Relaxed structures: CaNiSi2

Films of CaNiSi2 with (001) faces were cut to different thicknesses. Each has the bulk's composition, and bare surfaces. The in-plane lattice was held at the bulk's, and all atoms relaxed.

The (001) surface of CaNiSi2 (Cmcm), 3.9 Å film, relaxed in r2SCAN:
8
Lattice="4.0819 0 0 -2.0409 8.3642 0 0 0 14.9451" pbc="T T F"
Ca 0 1.795 6.361
Si 2.041 4.32 6.571
Ni 0 5.415 6.583
Si 0 7.648 6.607
Si 2.041 0.716 8.338
Ni 2.041 2.949 8.362
Si 0 4.045 8.374
Ca 2.041 6.569 8.584

The (001) surface of CaNiSi2 (Cmcm), 3.9 Å film, relaxed in PBEsol:
8
Lattice="4.0418 0 0 -2.0209 8.3303 0 0 0 14.9451" pbc="T T F"
Ca 0 1.803 6.385
Si 2.021 4.297 6.557
Ni 0 5.389 6.577
Si 0 7.61 6.604
Si 2.021 0.721 8.341
Ni 2.021 2.942 8.368
Si 0 4.033 8.388
Ca 2.021 6.527 8.56

The (001) surface of CaNiSi2 (Cmcm), 5.8 Å film, relaxed in r2SCAN:
12
Lattice="4.0819 0 0 -2.0409 8.3642 0 0 0 16.8902" pbc="T T F"
Ca 0 1.762 6.374
Si 0 7.715 6.442
Ni 0 5.357 6.544
Si 2.041 4.281 6.551
Si 2.041 0.591 8.445
Ni 2.041 2.928 8.445
Si 0 4.122 8.445
Ca 2.041 6.651 8.445
Si 2.041 4.281 10.34
Ni 0 5.357 10.346
Si 0 7.715 10.448
Ca 0 1.762 10.516

The (001) surface of CaNiSi2 (Cmcm), 5.8 Å film, relaxed in PBEsol:
12
Lattice="4.0418 0 0 -2.0209 8.3303 0 0 0 16.8902" pbc="T T F"
Ca 0 1.759 6.4
Si 0 7.674 6.441
Si 2.021 4.263 6.548
Ni 0 5.344 6.544
Si 2.021 0.594 8.445
Ni 2.021 2.91 8.445
Si 0 4.106 8.445
Ca 2.021 6.618 8.445
Si 2.021 4.263 10.342
Ni 0 5.344 10.346
Si 0 7.674 10.449
Ca 0 1.759 10.49

The (001) surface of CaNiSi2 (Cmcm), 7.8 Å film, relaxed in r2SCAN:
16
Lattice="4.0819 0 0 -2.0409 8.3642 0 0 0 18.8353" pbc="T T F"
Ca 0 1.798 6.378
Si 0 7.695 6.436
Si 2.041 4.313 6.527
Ni 0 5.386 6.501
Si 2.041 0.629 8.365
Ni 2.041 2.971 8.393
Si 0 4.213 8.44
Ca 2.041 6.634 8.471
Ca 0 1.73 10.364
Si 2.041 4.152 10.395
Ni 0 5.394 10.442
Si 0 7.735 10.47
Ni 2.041 2.978 12.335
Si 0 4.051 12.308
Si 2.041 0.67 12.399
Ca 2.041 6.567 12.457

The (001) surface of CaNiSi2 (Cmcm), 7.8 Å film, relaxed in PBEsol:
16
Lattice="4.0418 0 0 -2.0209 8.3303 0 0 0 18.8353" pbc="T T F"
Ca 0 1.791 6.406
Si 0 7.655 6.436
Si 2.021 4.292 6.531
Ni 0 5.365 6.51
Si 2.021 0.627 8.372
Ni 2.021 2.947 8.398
Si 0 4.188 8.45
Ca 2.021 6.603 8.473
Ca 0 1.727 10.362
Si 2.021 4.142 10.386
Ni 0 5.383 10.437
Si 0 7.703 10.464
Ni 2.021 2.966 12.326
Si 0 4.038 12.304
Si 2.021 0.675 12.4
Ca 2.021 6.54 12.43
